Relaxed point defects in Ti7C6Mo2Sb2 (C2/m)

Each is one defect in a periodic cell, named by the atoms that it adds and removes. Nearby atoms may have rearranged, and its site needn't be the most stable one. Unless it was free, the lattice is the bulk crystal's, which may come from another functional.

One interstitial He atom (C18HeMo6Sb6Ti21), relaxed in r2SCAN with the lattice free:
52
Lattice="1.8181 0.0036 -9.2739 -6.1728 4.6528 -9.2569 12.3491 -0.0011 18.5108" pbc="T T T"
Sb -2.242 3.175 -13.969
Ti 0.049 3.16 -11.766
C -1.707 3.151 -10.584
Ti -0.821 1.608 -9.332
Ti -3.488 3.148 -9.301
C 0.068 3.157 -8.056
Mo 0.949 1.598 -7
Ti -1.709 3.155 -6.92
Sb 2.504 1.498 -4.706
Sb -0.898 1.554 -4.725
He 5.124 1.699 -4.038
Ti 6.284 1.593 -2.491
Ti 3.539 0.028 -2.389
Mo 0.875 1.576 -2.416
Ti 3.526 3.151 -2.413
C -0.897 1.593 -1.35
C 4.462 1.591 -1.411
C 1.777 3.138 -1.359
C 1.778 0.043 -1.335
Ti 5.368 0.037 -0.087
Ti 0.011 0.062 -0.072
Ti 0.005 3.147 -0.082
Ti 5.361 3.139 -0.1
Ti 2.672 1.598 -0.047
C 0.899 1.607 1.172
C 6.253 1.597 1.2
C 3.568 0.053 1.251
C 3.56 3.138 1.258
Mo 7.171 3.148 2.214
Mo 7.163 0.037 2.271
Ti 1.769 0.073 2.29
Ti 4.507 1.599 2.284
Ti 1.746 3.127 2.316
Sb 5.504 0.054 4.51
Sb 5.602 3.148 4.504
Sb 9.099 0.073 4.57
Ti 12.414 0.036 6.782
Mo 7.08 0.059 6.835
Ti 9.735 1.601 6.863
Mo 7.049 3.14 6.886
C 5.299 0.036 7.908
C 10.638 0.04 7.879
C 7.967 1.596 7.915
C 5.305 3.144 7.908
Ti 8.852 0.034 9.212
Ti 6.199 1.568 9.181
C 7.097 0.021 10.436
C 12.41 0.03 10.453
C 9.744 1.589 10.507
C 7.105 3.153 10.471
Ti 7.951 1.581 11.535
Ti 10.661 0.023 11.551
